Relaxed structures from a DFT study of these cases:
- interstitial N in Ti (P63/mmc)
- a neutral Ti vacancy in Ti (P63/mmc)
- N trapped at a vacancy in Ti (P63/mmc)
- N migration by the interstitial mechanism in Ti (P63/mmc)

They can include metastable forms, forms that only their symmetry keeps from distorting, and reference structures, such as a clean host or a free molecule. Many lattices were held, and may come from another functional. Learned potentials proposed many of the starting structures, and made any amorphous part.

A supercell (1 N and 96 Ti atoms), relaxed in r2SCAN:
97
Lattice="11.7438 0 0 -5.8719 10.1705 0 0 0 13.9178" pbc="T T T"
Ti -0.023 1.709 1.129
Ti 2.934 1.684 1.132
Ti 5.892 1.708 1.128
Ti -2.937 6.756 1.128
Ti -4.395 9.331 1.132
Ti -1.481 9.331 1.128
Ti 8.806 1.693 1.16
Ti -1.468 4.24 1.16
Ti 1.468 4.241 1.154
Ti 4.402 4.239 1.155
Ti 7.335 4.24 1.159
Ti 0 6.781 1.154
Ti 2.935 6.781 1.159
Ti 5.87 6.782 1.155
Ti 1.467 9.323 1.154
Ti 4.401 9.322 1.153
N 2.936 -0.001 2.322
Ti 1.48 0.841 3.513
Ti 4.394 0.841 3.509
Ti 7.342 0.849 3.487
Ti 10.276 0.848 3.486
Ti 0 3.39 3.486
Ti 2.936 3.414 3.512
Ti 5.875 3.389 3.485
Ti 8.809 3.39 3.483
Ti -1.468 5.931 3.487
Ti 1.467 5.931 3.481
Ti 4.408 5.931 3.48
Ti 7.342 5.931 3.485
Ti -2.935 8.487 3.51
Ti 0.022 8.463 3.511
Ti 2.937 8.479 3.481
Ti 5.85 8.463 3.513
Ti -0.009 1.701 5.804
Ti 2.936 1.71 5.803
Ti 5.878 1.7 5.803
Ti 8.807 1.7 5.803
Ti -1.473 4.236 5.803
Ti 1.463 4.242 5.809
Ti 4.407 4.242 5.809
Ti 7.342 4.236 5.803
Ti -2.937 6.772 5.803
Ti 0.001 6.775 5.809
Ti 2.936 6.781 5.793
Ti 5.87 6.775 5.809
Ti -4.416 9.316 5.804
Ti -1.458 9.317 5.802
Ti 1.473 9.324 5.809
Ti 4.397 9.325 5.809
Ti 1.468 0.848 8.126
Ti 4.405 0.847 8.124
Ti 7.342 0.847 8.12
Ti 10.275 0.847 8.12
Ti 0 3.391 8.12
Ti 2.937 3.391 8.129
Ti 5.873 3.391 8.12
Ti 8.809 3.39 8.121
Ti -1.466 5.931 8.12
Ti 1.472 5.934 8.123
Ti 4.402 5.934 8.123
Ti 7.34 5.931 8.12
Ti -2.935 8.474 8.125
Ti 0.001 8.475 8.128
Ti 2.936 8.472 8.123
Ti 5.872 8.475 8.129
Ti -0.001 1.696 10.431
Ti 2.935 1.696 10.435
Ti 5.872 1.696 10.429
Ti 8.807 1.698 10.435
Ti -1.471 4.237 10.435
Ti 1.466 4.239 10.437
Ti 4.404 4.239 10.437
Ti 7.341 4.237 10.435
Ti -2.937 6.78 10.43
Ti 0.001 6.779 10.437
Ti 2.935 6.781 10.437
Ti 5.87 6.779 10.437
Ti -4.406 9.323 10.435
Ti -1.468 9.323 10.434
Ti 1.468 9.324 10.437
Ti 4.402 9.324 10.438
Ti 7.347 0.846 12.749
Ti 10.27 0.847 12.75
Ti -0.001 3.396 12.75
Ti 5.874 3.396 12.749
Ti -1.464 5.929 12.749
Ti 7.336 5.928 12.749
Ti 1.457 0.854 12.758
Ti 4.417 0.856 12.757
Ti 2.936 3.399 12.755
Ti 8.808 3.39 12.765
Ti 1.472 5.935 12.755
Ti 4.401 5.934 12.755
Ti -2.937 8.462 12.758
Ti 0.008 8.47 12.754
Ti 2.936 8.471 12.754
Ti 5.865 8.471 12.755

A supercell (1 N and 95 Ti atoms), relaxed in r2SCAN:
96
Lattice="11.7438 0 0 -5.8719 10.1705 0 0 0 13.9178" pbc="T T T"
N 10.269 2.538 0.034
Ti 2.931 1.697 1.139
Ti -0.001 6.777 1.14
Ti -0.018 1.721 1.245
Ti 5.863 1.689 1.169
Ti 8.797 1.692 1.18
Ti -1.457 4.212 1.241
Ti 1.488 4.25 1.225
Ti 4.399 4.236 1.162
Ti 7.326 4.248 1.194
Ti -2.926 6.774 1.171
Ti 2.93 6.779 1.16
Ti 5.88 6.787 1.192
Ti -4.407 9.338 1.169
Ti -1.467 9.325 1.17
Ti 1.459 9.321 1.169
Ti 4.405 9.306 1.196
Ti 4.39 0.844 3.483
Ti 7.323 0.838 3.487
Ti 1.526 0.859 3.487
Ti 10.205 0.852 3.491
Ti 2.94 3.33 3.482
Ti 8.778 3.328 3.49
Ti 5.861 3.392 3.487
Ti 4.371 5.915 3.47
Ti 7.367 5.917 3.493
Ti -1.425 5.97 3.487
Ti 1.424 5.967 3.482
Ti -2.944 8.47 3.482
Ti -0.01 8.461 3.482
Ti 2.934 8.462 3.488
Ti 5.875 8.508 3.493
Ti -0.007 1.698 5.743
Ti -1.472 4.233 5.747
Ti 2.932 1.697 5.824
Ti 5.862 1.691 5.796
Ti 8.799 1.692 5.832
Ti 1.457 4.234 5.751
Ti 4.391 4.237 5.797
Ti 7.34 4.232 5.809
Ti -2.935 6.78 5.801
Ti -0.002 6.779 5.822
Ti 2.925 6.774 5.801
Ti 5.863 6.777 5.772
Ti -4.406 9.328 5.802
Ti -1.47 9.324 5.796
Ti 1.458 9.32 5.794
Ti 4.397 9.328 5.811
Ti 0 3.387 8.009
Ti 4.403 0.841 8.114
Ti 7.336 0.843 8.107
Ti 1.445 0.855 8.105
Ti 10.298 0.851 8.115
Ti 2.928 3.405 8.111
Ti 5.874 3.382 8.113
Ti 8.823 3.406 8.115
Ti -1.471 5.911 8.104
Ti 1.476 5.916 8.113
Ti 4.418 5.939 8.108
Ti 7.326 5.94 8.11
Ti -2.927 8.481 8.112
Ti -0.003 8.476 8.112
Ti 2.93 8.479 8.114
Ti 5.873 8.457 8.111
Ti 0.009 1.722 10.44
Ti 2.949 1.695 10.427
Ti 5.864 1.697 10.427
Ti 8.785 1.682 10.437
Ti -1.437 4.237 10.44
Ti 1.457 4.23 10.428
Ti 7.341 4.249 10.439
Ti 4.407 4.251 10.431
Ti -2.94 6.78 10.427
Ti 0.006 6.793 10.427
Ti 2.949 6.776 10.432
Ti 5.873 6.781 10.437
Ti -4.406 9.321 10.427
Ti -1.467 9.323 10.448
Ti 1.466 9.316 10.428
Ti 4.413 9.32 10.44
Ti 1.478 0.841 12.727
Ti 7.323 0.837 12.722
Ti 10.294 0.875 12.737
Ti 2.943 3.41 12.746
Ti 8.844 3.389 12.733
Ti -1.469 5.943 12.727
Ti 1.488 5.925 12.746
Ti 4.409 0.848 12.758
Ti 0.016 3.396 12.811
Ti 5.881 3.386 12.753
Ti 4.425 5.943 12.761
Ti 7.335 5.939 12.759
Ti -2.932 8.476 12.762
Ti 0.006 8.476 12.758
Ti 2.94 8.482 12.754
Ti 5.876 8.465 12.758
